Relaxed surfaces of ScRuSi (P-62m)

Miller indices refer to the conventional cell with roughly a = 6.9 Å, c = 3.4 Å. A slab's termination, or an adsorbate's site, needn't be the most stable one. Unless it was free, the lattice is the bulk crystal's, which may come from another functional.

A (10-11) slab (9 Ru, 9 Sc and 9 Si atoms), relaxed in RPBE with the first 16 atoms held:
27
Lattice="6.9465 0 0 3.4733 6.9192 0 0 0 23.3611" pbc="T T F"
Sc 9.327 5.085 6.155
Ru 5.184 0.605 6.818
Sc 5.51 3.546 6.846
Si 6.881 5.873 7.215
Ru 4.398 6.275 7.379
Sc 2.863 1.591 7.919
Si 7.082 1.625 7.912
Si 3.451 4.182 8.413
Ru 7.808 3.818 8.676
Sc 9.025 6.507 9.172
Ru 5.2 2.533 9.464
Sc 5.552 5.478 9.757
Ru 0.873 1.218 10.212
Si 3.473 0.79 10.455
Sc 2.79 3.377 10.95
Si 6.947 3.377 10.95
Si 3.508 5.976 11.469
Ru 7.835 5.582 11.702
Sc 5.519 1.271 12.09
Ru 5.18 4.251 12.45
Sc 2.041 0.375 12.784
Ru 7.855 2.982 13.222
Si 3.56 2.624 13.577
Si 6.872 5.092 13.929
Sc 2.716 5.277 13.916
Ru 4.457 0.425 14.347
Si 6.423 1.7 14.579

A (10-11) slab with H added as an adsorbate (1 H, 9 Ru, 9 Sc and 9 Si atoms), relaxed in RPBE with the first 16 atoms held:
28
Lattice="6.9465 0 0 3.4733 6.9192 0 0 0 23.3611" pbc="T T F"
Si 6.413 1.676 6.279
Ru 4.447 0.403 6.521
Si 6.86 5.07 6.937
Sc 2.707 5.26 6.958
Si 3.543 2.601 7.287
Ru 7.842 2.957 7.639
Sc 2.028 0.349 8.09
Ru 5.163 4.235 8.416
Sc 5.513 1.265 8.77
Ru 7.82 5.537 9.172
Si 3.473 5.965 9.415
Sc 2.79 3.377 9.911
Si 6.947 3.377 9.911
Si 3.473 0.79 10.406
Ru 0.873 1.218 10.65
Sc 5.552 5.478 11.104
Ru 5.221 2.492 11.428
Sc 9.012 6.465 11.714
Ru 7.816 3.795 12.186
Si 3.449 4.177 12.426
Sc 2.91 1.595 13.003
Si 7.109 1.606 12.962
Ru 4.383 6.246 13.468
Si 6.901 5.866 13.619
Sc 5.492 3.54 14.017
Ru 5.233 0.633 14.091
Sc 9.303 5.043 14.696
H 4.18 1.922 14.779

A (10-11) slab with H added as an adsorbate (1 H, 9 Ru, 9 Sc and 9 Si atoms), relaxed in RPBE with the first 16 atoms held:
28
Lattice="6.9465 0 0 3.4733 6.9192 0 0 0 23.3611" pbc="T T F"
Si 6.413 1.676 6.279
Ru 4.447 0.403 6.521
Si 6.86 5.07 6.937
Sc 2.707 5.26 6.958
Si 3.543 2.601 7.287
Ru 7.842 2.957 7.639
Sc 2.028 0.349 8.09
Ru 5.163 4.235 8.416
Sc 5.513 1.265 8.77
Ru 7.82 5.537 9.172
Si 3.473 5.965 9.415
Sc 2.79 3.377 9.911
Si 6.947 3.377 9.911
Si 3.473 0.79 10.406
Ru 0.873 1.218 10.65
Sc 5.552 5.478 11.104
Ru 5.207 2.484 11.445
Sc 9.01 6.454 11.709
Ru 7.826 3.816 12.186
Si 3.473 4.169 12.461
Sc 2.875 1.592 12.95
Si 7.078 1.608 12.922
Ru 4.398 6.254 13.49
Si 6.865 5.886 13.593
Sc 5.533 3.529 14.039
Ru 5.222 0.679 14.132
Sc 9.281 5.095 14.692
H 8.811 6.87 15.67

A (10-11) slab with H added as an adsorbate (1 H, 9 Ru, 9 Sc and 9 Si atoms), relaxed in RPBE with the first 16 atoms held:
28
Lattice="6.9465 0 0 3.4733 6.9192 0 0 0 23.3611" pbc="T T F"
Sc 9.327 5.085 6.155
Ru 5.184 0.605 6.818
Sc 5.51 3.546 6.846
Si 6.881 5.873 7.215
Ru 4.398 6.275 7.379
Sc 2.863 1.591 7.919
Si 7.082 1.625 7.912
Si 3.451 4.182 8.413
Ru 7.808 3.818 8.676
Sc 9.025 6.507 9.172
Ru 5.2 2.533 9.464
Sc 5.552 5.478 9.757
Ru 0.873 1.218 10.212
Si 3.473 0.79 10.455
Sc 2.79 3.377 10.95
Si 6.947 3.377 10.95
Si 3.502 5.992 11.471
Ru 7.843 5.56 11.697
Sc 5.505 1.302 12.103
Ru 5.183 4.259 12.465
Sc 2.073 0.318 12.788
Ru 7.877 2.96 13.218
Si 3.477 2.589 13.571
Si 6.944 5.081 13.92
Sc 2.808 5.252 13.917
Ru 4.549 0.504 14.391
Si 6.709 1.359 14.508
H 5.105 1.712 15.451
